Relaxed structures from a DFT study of CF3CO adsorbed on Rh(111) precovered with 4.0 I per nm²

They can include metastable forms and reference structures, such as a clean host or a free molecule. Learned potentials proposed many of the starting structures, and made any amorphous part.

A slab (C2F3I4ORh64), relaxed in rev-vdW-DF2 with the first 32 atoms held:
74
Lattice="10.7803 0 0 -5.3901 9.336 0 0 0 25" pbc="T T F"
Rh 0 1.556 6
Rh 2.695 1.556 6
Rh 5.39 1.556 6
Rh 8.085 1.556 6
Rh -1.347 3.89 6
Rh 1.347 3.89 6
Rh 4.043 3.89 6
Rh 6.738 3.89 6
Rh -2.695 6.224 6
Rh 0 6.224 6
Rh 2.695 6.224 6
Rh 5.39 6.224 6
Rh -4.043 8.558 6
Rh -1.348 8.558 6
Rh 1.348 8.558 6
Rh 4.043 8.558 6
Rh 1.347 0.778 8.2
Rh 4.043 0.778 8.2
Rh 6.738 0.778 8.2
Rh 9.433 0.778 8.2
Rh 0 3.112 8.2
Rh 2.695 3.112 8.2
Rh 5.39 3.112 8.2
Rh 8.085 3.112 8.2
Rh -1.347 5.446 8.2
Rh 1.347 5.446 8.2
Rh 4.043 5.446 8.2
Rh 6.738 5.446 8.2
Rh -2.695 7.78 8.2
Rh 0 7.78 8.2
Rh 2.695 7.78 8.2
Rh 5.39 7.78 8.2
Rh 2.696 0 10.372
Rh 5.387 -0.001 10.381
Rh 8.077 0.005 10.375
Rh -1.348 2.337 10.367
Rh 1.346 2.338 10.357
Rh 4.041 2.33 10.365
Rh 6.732 2.342 10.367
Rh 5.405 4.65 10.383
Rh -0.009 4.674 10.382
Rh 2.696 4.679 10.371
Rh 8.072 4.671 10.382
Rh -1.361 7 10.362
Rh 1.344 6.997 10.368
Rh 4.049 6.994 10.376
Rh 6.727 6.999 10.401
Rh 5.385 9.332 10.375
Rh 5.36 1.546 12.507
Rh 8.071 1.542 12.54
Rh -0.014 1.578 12.539
Rh 2.724 1.598 12.548
Rh -1.321 3.893 12.528
Rh 1.361 3.908 12.518
Rh -2.716 6.236 12.548
Rh 2.672 6.198 12.546
Rh -4.055 8.546 12.548
Rh 1.318 8.596 12.542
Rh 4.048 8.577 12.537
Rh 4.023 3.899 12.608
Rh -0.001 6.202 12.565
Rh 5.387 6.25 12.565
Rh -1.337 8.575 12.567
Rh 6.664 3.884 12.784
C 5.153 4.352 14.251
O 5.285 5.614 14.536
I 1.345 0.839 14.707
I 8.341 3.004 14.749
I -1.366 6.998 14.741
I 2.683 7.81 14.703
F 5.041 2.194 15.372
C 4.88 3.531 15.534
F 3.603 3.737 15.944
F 5.687 3.909 16.557

A slab (C2F3I4ORh64), relaxed in rev-vdW-DF2 with the first 32 atoms held:
74
Lattice="10.7803 0 0 -5.3901 9.336 0 0 0 25" pbc="T T F"
Rh 0 1.556 6
Rh 2.695 1.556 6
Rh 5.39 1.556 6
Rh 8.085 1.556 6
Rh -1.347 3.89 6
Rh 1.347 3.89 6
Rh 4.043 3.89 6
Rh 6.738 3.89 6
Rh -2.695 6.224 6
Rh 0 6.224 6
Rh 2.695 6.224 6
Rh 5.39 6.224 6
Rh -4.043 8.558 6
Rh -1.348 8.558 6
Rh 1.348 8.558 6
Rh 4.043 8.558 6
Rh 1.347 0.778 8.2
Rh 4.043 0.778 8.2
Rh 6.738 0.778 8.2
Rh 9.433 0.778 8.2
Rh 0 3.112 8.2
Rh 2.695 3.112 8.2
Rh 5.39 3.112 8.2
Rh 8.085 3.112 8.2
Rh -1.347 5.446 8.2
Rh 1.347 5.446 8.2
Rh 4.043 5.446 8.2
Rh 6.738 5.446 8.2
Rh -2.695 7.78 8.2
Rh 0 7.78 8.2
Rh 2.695 7.78 8.2
Rh 5.39 7.78 8.2
Rh 0.001 0.006 10.38
Rh 2.7 0.001 10.386
Rh 8.076 0.006 10.37
Rh -1.35 2.338 10.361
Rh 1.345 2.332 10.379
Rh 4.04 2.33 10.363
Rh 6.734 2.337 10.385
Rh -2.687 4.669 10.37
Rh 0 4.682 10.411
Rh 2.687 4.674 10.378
Rh 5.386 4.664 10.374
Rh -4.045 7.006 10.354
Rh -1.359 7.005 10.373
Rh 1.332 7.003 10.374
Rh 4.041 7.003 10.369
Rh -0.002 9.327 10.381
Rh 5.393 1.544 12.529
Rh 1.332 3.916 12.548
Rh 4.062 3.889 12.537
Rh -2.703 6.238 12.524
Rh 2.691 6.209 12.542
Rh 5.369 6.243 12.536
Rh -4.04 8.577 12.518
Rh 1.331 8.589 12.544
Rh 4.08 8.565 12.535
Rh 0.009 1.533 12.57
Rh 2.71 1.508 12.559
Rh 8.058 1.566 12.562
Rh -1.341 3.896 12.555
Rh 6.718 3.859 12.551
Rh -0.027 6.224 12.589
Rh -1.341 8.546 12.713
C -1.052 7.833 14.477
O -0.439 6.747 14.644
I -1.34 2.341 14.739
I 2.735 3.126 14.708
I 6.68 5.471 14.714
I 2.756 7.773 14.707
F -2.783 8.933 15.732
C -1.492 8.536 15.789
F 4.666 0.297 16.002
F -1.362 7.731 16.865

A slab (C2F3I4ORh64), relaxed in rev-vdW-DF2 with the first 32 atoms held:
74
Lattice="10.7803 0 0 -5.3901 9.336 0 0 0 25" pbc="T T F"
Rh 0 1.556 6
Rh 2.695 1.556 6
Rh 5.39 1.556 6
Rh 8.085 1.556 6
Rh -1.347 3.89 6
Rh 1.347 3.89 6
Rh 4.043 3.89 6
Rh 6.738 3.89 6
Rh -2.695 6.224 6
Rh 0 6.224 6
Rh 2.695 6.224 6
Rh 5.39 6.224 6
Rh -4.043 8.558 6
Rh -1.348 8.558 6
Rh 1.348 8.558 6
Rh 4.043 8.558 6
Rh 1.347 0.778 8.2
Rh 4.043 0.778 8.2
Rh 6.738 0.778 8.2
Rh 9.433 0.778 8.2
Rh 0 3.112 8.2
Rh 2.695 3.112 8.2
Rh 5.39 3.112 8.2
Rh 8.085 3.112 8.2
Rh -1.347 5.446 8.2
Rh 1.347 5.446 8.2
Rh 4.043 5.446 8.2
Rh 6.738 5.446 8.2
Rh -2.695 7.78 8.2
Rh 0 7.78 8.2
Rh 2.695 7.78 8.2
Rh 5.39 7.78 8.2
Rh 0.002 0.007 10.362
Rh 8.084 0 10.367
Rh -1.348 2.345 10.38
Rh 1.346 2.34 10.368
Rh 4.045 2.33 10.379
Rh 6.729 2.341 10.368
Rh -2.697 4.67 10.356
Rh -0.001 4.676 10.397
Rh 2.684 4.672 10.365
Rh 5.379 4.674 10.396
Rh -4.039 7.005 10.367
Rh -1.354 6.996 10.37
Rh 1.334 7.008 10.379
Rh 4.037 7.004 10.361
Rh -2.685 9.327 10.416
Rh -0.012 9.334 10.376
Rh -0.01 1.573 12.524
Rh 8.123 1.567 12.53
Rh 6.709 3.896 12.543
Rh -2.706 6.222 12.534
Rh 2.679 6.228 12.525
Rh 5.36 6.206 12.546
Rh 1.364 8.541 12.534
Rh 4.02 8.576 12.537
Rh 2.687 1.524 12.555
Rh 5.368 1.571 12.552
Rh -1.337 3.886 12.571
Rh 1.313 3.919 12.56
Rh 4.055 3.912 12.556
Rh -1.378 8.537 12.588
Rh -4.03 8.584 12.555
Rh 0.018 6.251 12.725
C -0.238 7.009 14.481
I 6.802 0.844 14.705
I 2.679 3.094 14.71
I 8.015 4.633 14.728
I 5.343 7.837 14.712
O -1.031 7.97 14.656
F 1.841 6.613 15.623
C 0.495 6.532 15.772
F 0.198 5.244 16.064
F 0.163 7.279 16.845

A slab (C2F3I4ORh64), relaxed in rev-vdW-DF2 with the first 32 atoms held:
74
Lattice="10.7803 0 0 -5.3901 9.336 0 0 0 25" pbc="T T F"
Rh 0 1.556 6
Rh 2.695 1.556 6
Rh 5.39 1.556 6
Rh 8.085 1.556 6
Rh -1.347 3.89 6
Rh 1.347 3.89 6
Rh 4.043 3.89 6
Rh 6.738 3.89 6
Rh -2.695 6.224 6
Rh 0 6.224 6
Rh 2.695 6.224 6
Rh 5.39 6.224 6
Rh -4.043 8.558 6
Rh -1.348 8.558 6
Rh 1.348 8.558 6
Rh 4.043 8.558 6
Rh 1.347 0.778 8.2
Rh 4.043 0.778 8.2
Rh 6.738 0.778 8.2
Rh 9.433 0.778 8.2
Rh 0 3.112 8.2
Rh 2.695 3.112 8.2
Rh 5.39 3.112 8.2
Rh 8.085 3.112 8.2
Rh -1.347 5.446 8.2
Rh 1.347 5.446 8.2
Rh 4.043 5.446 8.2
Rh 6.738 5.446 8.2
Rh -2.695 7.78 8.2
Rh 0 7.78 8.2
Rh 2.695 7.78 8.2
Rh 5.39 7.78 8.2
Rh 1.338 2.337 10.361
Rh 4.039 2.338 10.36
Rh 6.739 2.331 10.371
Rh 9.426 2.334 10.361
Rh -0.003 4.665 10.361
Rh 2.694 4.681 10.391
Rh 5.391 4.672 10.37
Rh 8.083 4.67 10.405
Rh -1.348 7.001 10.362
Rh 1.348 6.987 10.373
Rh 4.03 7.007 10.367
Rh 6.733 7 10.374
Rh -2.695 9.332 10.353
Rh 0.009 9.329 10.386
Rh 2.685 9.326 10.405
Rh 5.389 9.332 10.385
Rh 5.375 1.536 12.54
Rh 2.668 1.576 12.512
Rh 1.347 3.877 12.498
Rh 3.993 3.896 12.546
Rh 5.383 6.212 12.535
Rh -4.046 8.592 12.539
Rh -1.329 8.587 12.521
Rh 4.045 8.57 12.544
Rh 8.078 1.547 12.562
Rh 0.023 1.558 12.57
Rh -1.35 3.913 12.57
Rh 6.744 3.909 12.555
Rh -2.685 6.2 12.564
Rh -0.003 6.201 12.599
Rh 1.32 8.592 12.571
Rh 2.649 6.214 12.792
C 1.112 6.632 14.24
O 1.105 7.904 14.526
I -1.326 2.31 14.73
I 5.303 3.056 14.714
I -2.633 7.866 14.698
I 4.34 7.091 14.773
F 1.434 4.491 15.338
C 0.993 5.762 15.516
F -0.302 5.681 15.924
F 1.693 6.282 16.552

A slab (C2F3I4ORh64), relaxed in rev-vdW-DF2 with the first 32 atoms held:
74
Lattice="10.7803 0 0 -5.3901 9.336 0 0 0 25" pbc="T T F"
Rh 0 1.556 6
Rh 2.695 1.556 6
Rh 5.39 1.556 6
Rh 8.085 1.556 6
Rh -1.347 3.89 6
Rh 1.347 3.89 6
Rh 4.043 3.89 6
Rh 6.738 3.89 6
Rh -2.695 6.224 6
Rh 0 6.224 6
Rh 2.695 6.224 6
Rh 5.39 6.224 6
Rh -4.043 8.558 6
Rh -1.348 8.558 6
Rh 1.348 8.558 6
Rh 4.043 8.558 6
Rh 1.347 0.778 8.2
Rh 4.043 0.778 8.2
Rh 6.738 0.778 8.2
Rh 9.433 0.778 8.2
Rh 0 3.112 8.2
Rh 2.695 3.112 8.2
Rh 5.39 3.112 8.2
Rh 8.085 3.112 8.2
Rh -1.347 5.446 8.2
Rh 1.347 5.446 8.2
Rh 4.043 5.446 8.2
Rh 6.738 5.446 8.2
Rh -2.695 7.78 8.2
Rh 0 7.78 8.2
Rh 2.695 7.78 8.2
Rh 5.39 7.78 8.2
Rh 0.003 0.001 10.387
Rh 2.688 0.011 10.375
Rh 5.382 0.006 10.398
Rh 8.084 0.003 10.358
Rh 4.027 2.331 10.379
Rh 6.738 2.334 10.372
Rh 9.429 2.336 10.364
Rh 1.328 2.36 10.388
Rh -0.002 4.668 10.369
Rh 2.688 4.663 10.382
Rh 5.381 4.67 10.359
Rh 8.084 4.666 10.384
Rh -1.346 7 10.374
Rh 1.341 7.008 10.37
Rh 4.034 7.006 10.38
Rh 6.732 7.006 10.356
Rh 5.383 1.541 12.549
Rh -1.383 3.888 12.513
Rh 4.03 3.91 12.533
Rh -2.699 6.182 12.549
Rh -0.026 6.233 12.548
Rh 2.723 6.227 12.524
Rh 5.378 6.232 12.519
Rh -4.077 8.551 12.537
Rh 2.711 1.538 12.551
Rh 0.01 1.557 12.617
Rh 8.108 1.574 12.554
Rh 6.766 3.914 12.552
Rh 4.058 8.546 12.568
Rh -1.326 8.559 12.554
Rh 1.33 8.571 12.554
Rh 1.304 3.836 12.774
C 0.989 2.288 14.264
O 2.15 1.76 14.523
I 8.076 0.018 14.717
I 5.381 3.195 14.711
I 1.386 5.691 14.731
I -2.74 7.728 14.706
F -0.93 3.193 15.456
C 0.218 2.49 15.591
F -0.1 1.278 16.118
F 0.971 3.12 16.53
